Relaxed crystal structures

IrVO4 (C2/m), relaxed in r2SCAN+U:
{"group": "C2/m", "cell": {"a": 9.842, "b": 9.037, "c": 6.894, "beta": 104.61}, "sites": [["Ir", "4g", 0.5, 0.1785, 0], ["Ir", "4i", 0.796, 0.5, 0.6436], ["V", "4h", 0.5, 0.2574, 0.5], ["V", "4i", 0.7198, 0.5, 0.104], ["O", "8j", 0.5461, 0.1526, 0.3029], ["O", "4i", 0.8615, 0.5, 0.9588], ["O", "8j", 0.6339, 0.3415, 0.03], ["O", "4i", 0.2808, 0, 0.3559], ["O", "8j", 0.6436, 0.3538, 0.6092]]}

RhIr2V3O12 (Imm2), relaxed in r2SCAN+U:
{"group": "Imm2", "cell": {"a": 16.627, "b": 12.612, "c": 8.404}, "sites": [["Ir", "4d", 0, 0.1252, 0], ["Ir", "4d", 0, 0.3752, 0.0001], ["Ir", "8e", 0.1668, 0.1261, 0.5001], ["Rh", "8e", 0.1669, 0.3761, 0.5], ["V", "2a", 0, 0, 0.3533], ["V", "4d", 0, 0.2507, 0.6464], ["V", "2b", 0, 0.5, 0.3542], ["V", "4c", 0.1668, 0, 0.853], ["V", "8e", 0.1669, 0.2516, 0.1479], ["V", "4c", 0.167, 0.5, 0.8511], ["O", "4c", 0.0902, 0, 0.4756], ["O", "8e", 0.0896, 0.251, 0.5237], ["O", "4c", 0.089, 0.5, 0.4775], ["O", "4c", 0.2433, 0, 0.4744], ["O", "8e", 0.244, 0.2508, 0.5239], ["O", "4c", 0.2448, 0.5, 0.4781], ["O", "4c", 0.0767, 0, 0.9749], ["O", "8e", 0.0769, 0.2504, 0.0255], ["O", "4c", 0.0771, 0.5, 0.9742], ["O", "4d", 0, 0.1048, 0.2332], ["O", "4d", 0, 0.1459, 0.7667], ["O", "4d", 0, 0.3552, 0.7671], ["O", "4d", 0, 0.3955, 0.2333], ["O", "8e", 0.1668, 0.105, 0.7332], ["O", "8e", 0.1666, 0.1465, 0.2675], ["O", "8e", 0.1671, 0.3574, 0.2648], ["O", "8e", 0.1669, 0.3939, 0.7349]]}

AlIr2V3O12 (Imm2), relaxed in r2SCAN+U:
{"group": "Imm2", "cell": {"a": 16.602, "b": 12.307, "c": 8.314}, "sites": [["Ir", "4d", 0, 0.1261, -0.001], ["Ir", "4d", 0, 0.3761, 0], ["Ir", "8e", 0.1667, 0.13, 0.5007], ["Al", "8e", 0.1671, 0.3802, 0.4974], ["V", "2a", 0, 0, 0.3563], ["V", "4d", 0, 0.254, 0.6402], ["V", "2b", 0, 0.5, 0.3604], ["V", "4c", 0.1685, 0, 0.856], ["V", "8e", 0.1685, 0.2529, 0.1484], ["V", "4c", 0.1684, 0.5, 0.8457], ["O", "4c", 0.0902, 0, 0.4792], ["O", "8e", 0.091, 0.2612, 0.5206], ["O", "4c", 0.0916, 0.5, 0.4772], ["O", "4c", 0.2432, 0, 0.4745], ["O", "8e", 0.2429, 0.2598, 0.5228], ["O", "4c", 0.2413, 0.5, 0.4775], ["O", "4c", 0.0779, 0, 0.9766], ["O", "8e", 0.0789, 0.2517, 0.0243], ["O", "4c", 0.08, 0.5, 0.9735], ["O", "4d", 0, 0.1075, 0.2351], ["O", "4d", 0, 0.1466, 0.7619], ["O", "4d", 0, 0.3597, 0.7641], ["O", "4d", 0, 0.394, 0.237], ["O", "8e", 0.1671, 0.1082, 0.7364], ["O", "8e", 0.166, 0.1433, 0.2649], ["O", "8e", 0.1687, 0.3587, 0.2722], ["O", "8e", 0.1676, 0.3932, 0.7255]]}

AlRh3Ir8V12O48 (C2/m), relaxed in r2SCAN+U:
{"group": "C2/m", "cell": {"a": 15.064, "b": 16.626, "c": 8.379, "beta": 123.72}, "sites": [["Al", "2a", 0, 0, 0], ["Rh", "2d", 0, 0.5, 0.5], ["Rh", "4h", 0, 0.1668, 0.5], ["Ir", "4i", 0.2455, 0, 0.2461], ["Ir", "8j", 0.2483, 0.1664, 0.7482], ["Ir", "4g", 0, 0.3336, 0], ["V", "4i", 0.1217, 0, 0.7732], ["V", "4i", 0.3741, 0, 0.7259], ["V", "8j", 0.1226, 0.1657, 0.268], ["V", "8j", 0.3742, 0.1659, 0.2285], ["O", "8j", 0.1237, 0.0886, 0.6492], ["O", "8j", 0.1242, 0.2445, 0.6469], ["O", "8j", 0.1164, 0.0758, 0.1397], ["O", "8j", 0.3742, 0.0895, 0.8499], ["O", "8j", 0.3742, 0.2436, 0.8491], ["O", "8j", 0.373, 0.0765, 0.3506], ["O", "4i", 0.0187, 0, 0.794], ["O", "4i", 0.2301, 0, 0.9962], ["O", "4i", 0.2671, 0, 0.5013], ["O", "4i", 0.4809, 0, 0.7161], ["O", "8j", 0.017, 0.1674, 0.2809], ["O", "8j", 0.2281, 0.1652, 0.494], ["O", "8j", 0.2688, 0.1667, 0.0026], ["O", "8j", 0.4799, 0.1659, 0.2137]]}

AlIr5V6O24 (Imm2), relaxed in r2SCAN+U:
{"group": "Imm2", "cell": {"a": 16.61, "b": 12.512, "c": 8.369}, "sites": [["Ir", "4d", 0, 0.1303, 0], ["Al", "4d", 0, 0.3806, -0.0031], ["Ir", "8e", 0.1661, 0.1255, 0.4989], ["Ir", "8e", 0.1664, 0.3755, 0.4989], ["V", "2a", 0, 0, 0.351], ["V", "4d", 0, 0.2548, 0.6516], ["V", "2b", 0, 0.5, 0.3421], ["V", "4c", 0.1652, 0, 0.8536], ["V", "8e", 0.1651, 0.2516, 0.1432], ["V", "4c", 0.1653, 0.5, 0.8552], ["O", "4c", 0.0892, 0, 0.4756], ["O", "8e", 0.0887, 0.251, 0.5252], ["O", "4c", 0.0882, 0.5, 0.4702], ["O", "4c", 0.2435, 0, 0.4741], ["O", "8e", 0.2439, 0.2506, 0.5232], ["O", "4c", 0.2443, 0.5, 0.4752], ["O", "4c", 0.0752, 0, 0.9769], ["O", "8e", 0.0752, 0.2607, 0.0213], ["O", "4c", 0.0748, 0.5, 0.9754], ["O", "4d", 0, 0.1074, 0.2336], ["O", "4d", 0, 0.1461, 0.7658], ["O", "4d", 0, 0.3592, 0.774], ["O", "4d", 0, 0.3948, 0.2226], ["O", "8e", 0.1659, 0.1058, 0.7332], ["O", "8e", 0.1646, 0.1459, 0.264], ["O", "8e", 0.1672, 0.3566, 0.2647], ["O", "8e", 0.166, 0.3949, 0.7338]]}

AlIr5V6O24 (Imm2), relaxed in HSE06:
{"group": "Imm2", "cell": {"a": 16.519, "b": 12.506, "c": 8.405}, "sites": [["Ir", "4d", 0, 0.1297, 0], ["Al", "4d", 0, 0.38, -0.0027], ["Ir", "8e", 0.1661, 0.1255, 0.4991], ["Ir", "8e", 0.1663, 0.3755, 0.4992], ["V", "2a", 0, 0, 0.3493], ["V", "4d", 0, 0.2543, 0.6534], ["V", "2b", 0, 0.5, 0.3409], ["V", "4c", 0.1654, 0, 0.8518], ["V", "8e", 0.1653, 0.2516, 0.1457], ["V", "4c", 0.1654, 0.5, 0.8533], ["O", "4c", 0.0891, 0, 0.4719], ["O", "8e", 0.0885, 0.251, 0.5291], ["O", "4c", 0.0881, 0.5, 0.4667], ["O", "4c", 0.2436, 0, 0.4708], ["O", "8e", 0.244, 0.2506, 0.5272], ["O", "4c", 0.2444, 0.5, 0.4716], ["O", "4c", 0.0756, 0, 0.9734], ["O", "8e", 0.0756, 0.2599, 0.0248], ["O", "4c", 0.0752, 0.5, 0.9728], ["O", "4d", 0, 0.1053, 0.2328], ["O", "4d", 0, 0.1476, 0.7663], ["O", "4d", 0, 0.3567, 0.7755], ["O", "4d", 0, 0.3966, 0.2218], ["O", "8e", 0.1659, 0.1039, 0.7327], ["O", "8e", 0.1646, 0.1477, 0.265], ["O", "8e", 0.1671, 0.3548, 0.2656], ["O", "8e", 0.1659, 0.3966, 0.7334]]}

CrIr2V3O12 (Imm2), relaxed in r2SCAN+U:
{"group": "Imm2", "cell": {"a": 16.663, "b": 12.461, "c": 8.368}, "sites": [["Ir", "4d", 0, 0.1255, 0], ["Ir", "4d", 0, 0.3755, -0.0002], ["Ir", "8e", 0.1668, 0.1279, 0.5001], ["Cr", "8e", 0.1672, 0.378, 0.4992], ["V", "2a", 0, 0, 0.3552], ["V", "4d", 0, 0.2513, 0.6438], ["V", "2b", 0, 0.5, 0.357], ["V", "4c", 0.167, 0, 0.8542], ["V", "8e", 0.1673, 0.2526, 0.1477], ["V", "4c", 0.1676, 0.5, 0.8496], ["O", "4c", 0.0903, 0, 0.477], ["O", "8e", 0.0897, 0.2549, 0.5226], ["O", "4c", 0.0894, 0.5, 0.4773], ["O", "4c", 0.2433, 0, 0.4743], ["O", "8e", 0.2443, 0.2544, 0.5233], ["O", "4c", 0.2444, 0.5, 0.4777], ["O", "4c", 0.0771, 0, 0.9757], ["O", "8e", 0.0776, 0.2509, 0.0252], ["O", "4c", 0.0783, 0.5, 0.9735], ["O", "4d", 0, 0.106, 0.2345], ["O", "4d", 0, 0.1455, 0.7651], ["O", "4d", 0, 0.3569, 0.7654], ["O", "4d", 0, 0.3947, 0.2348], ["O", "8e", 0.1668, 0.1065, 0.7345], ["O", "8e", 0.1664, 0.1452, 0.266], ["O", "8e", 0.1678, 0.359, 0.2661], ["O", "8e", 0.1673, 0.3929, 0.7329]]}

CrIr2V3O12 (Cmmm), relaxed in r2SCAN+U:
{"group": "Cmmm", "cell": {"a": 6.342, "b": 6.35, "c": 9.056}, "sites": [["Cr", "2a", 0, 0, 0], ["Ir", "4k", 0, 0, 0.33], ["V", "4l", 0, 0.5, 0.1598], ["V", "2c", 0.5, 0, 0.5], ["O", "8o", 0.2008, 0, 0.1648], ["O", "4h", 0.1972, 0, 0.5], ["O", "4i", 0, 0.3049, 0], ["O", "8n", 0, 0.3066, 0.3344]]}

CrIr2V3O12 (Imma), relaxed in r2SCAN+U:
{"group": "Imma", "cell": {"a": 11.122, "b": 13.18, "c": 6.68}, "sites": [["Cr", "4b", 0.5, 0.5, 0], ["Ir", "8g", 0.25, 0.3687, 0.25], ["V", "4e", 0.5, 0.25, 0.0663], ["V", "8g", 0.25, 0.5628, 0.25], ["O", "8i", 0.3663, 0.25, 0.2172], ["O", "16j", 0.3757, 0.4789, 0.2094], ["O", "16j", 0.2272, 0.6341, 0.045], ["O", "8h", 0.5, 0.3557, -0.0704]]}

CrIr2V3O12 (Cmm2), relaxed in r2SCAN+U:
{"group": "Cmm2", "cell": {"a": 6.333, "b": 6.357, "c": 9.065}, "sites": [["Ir", "2a", 0, 0, 0.01], ["V", "2a", 0, 0, 0.3472], ["Cr", "2a", 0, 0, 0.6761], ["Ir", "2b", 0, 0.5, 0.511], ["V", "2b", 0, 0.5, 0.8431], ["V", "2b", 0, 0.5, 0.1748], ["O", "4d", 0.2007, 0, 0.179], ["O", "4d", 0.1947, 0, 0.5083], ["O", "4d", 0.1992, 0, 0.8432], ["O", "4e", 0, 0.3047, 1.0098], ["O", "4e", 0, 0.2993, 0.3403], ["O", "4e", 0, 0.3051, 0.6792]]}

AlIr5V6O24 (Cmm2), relaxed in r2SCAN+U:
{"group": "Cmm2", "cell": {"a": 6.315, "b": 6.352, "c": 18.153}, "sites": [["Al", "2a", 0, 0, 0], ["Ir", "2a", 0, 0, 0.1603], ["Ir", "2a", 0, 0, 0.3294], ["Ir", "2a", 0, 0, 0.4986], ["Ir", "2a", 0, 0, 0.668], ["Ir", "2a", 0, 0, 0.8379], ["V", "2b", 0, 0.5, 0.0715], ["V", "2b", 0, 0.5, 0.2434], ["V", "2b", 0, 0.5, 0.4127], ["V", "2b", 0, 0.5, 0.5816], ["V", "2b", 0, 0.5, 0.7498], ["V", "2b", 0, 0.5, 0.9158], ["O", "4d", 0.1971, 0, 0.2451], ["O", "4d", 0.1971, 0, 0.753], ["O", "4d", 0.1976, 0, 0.414], ["O", "4d", 0.1977, 0, 0.5833], ["O", "4d", 0.2002, 0, 0.923], ["O", "4d", 0.2011, 0, 0.0778], ["O", "4e", 0, 0.2997, 0.0037], ["O", "4e", 0, 0.3074, 0.3291], ["O", "4e", 0, 0.3083, 0.4981], ["O", "4e", 0, 0.3083, 0.6671], ["O", "4e", 0, 0.3081, 0.8355], ["O", "4e", 0, 0.3091, 0.1605]]}

AlIr5V6O24 (C2/m), relaxed in r2SCAN+U:
{"group": "C2/m", "cell": {"a": 15.041, "b": 16.599, "c": 8.369, "beta": 123.77}, "sites": [["Ir", "2a", 0, 0, 0], ["Ir", "2d", 0, 0.5, 0.5], ["Al", "4h", 0, 0.1672, 0.5], ["Ir", "4i", 0.2489, 0, 0.2482], ["Ir", "8j", 0.245, 0.1668, 0.746], ["Ir", "4g", 0, 0.3334, 0], ["V", "4i", 0.1224, 0, 0.7652], ["V", "4i", 0.3736, 0, 0.728], ["V", "8j", 0.1224, 0.1675, 0.2736], ["V", "8j", 0.374, 0.1677, 0.2284], ["O", "8j", 0.116, 0.0909, 0.6393], ["O", "8j", 0.1163, 0.2426, 0.6392], ["O", "8j", 0.124, 0.0782, 0.1499], ["O", "8j", 0.3728, 0.0902, 0.8498], ["O", "8j", 0.3732, 0.2433, 0.8478], ["O", "8j", 0.3742, 0.0772, 0.3498], ["O", "4i", 0.0182, 0, 0.784], ["O", "4i", 0.2279, 0, 0.992], ["O", "4i", 0.2681, 0, 0.5016], ["O", "4i", 0.4797, 0, 0.7141], ["O", "8j", 0.0189, 0.1675, 0.2936], ["O", "8j", 0.2308, 0.1666, 0.4972], ["O", "8j", 0.267, 0.1679, 0.0029], ["O", "8j", 0.4792, 0.166, 0.2127]]}
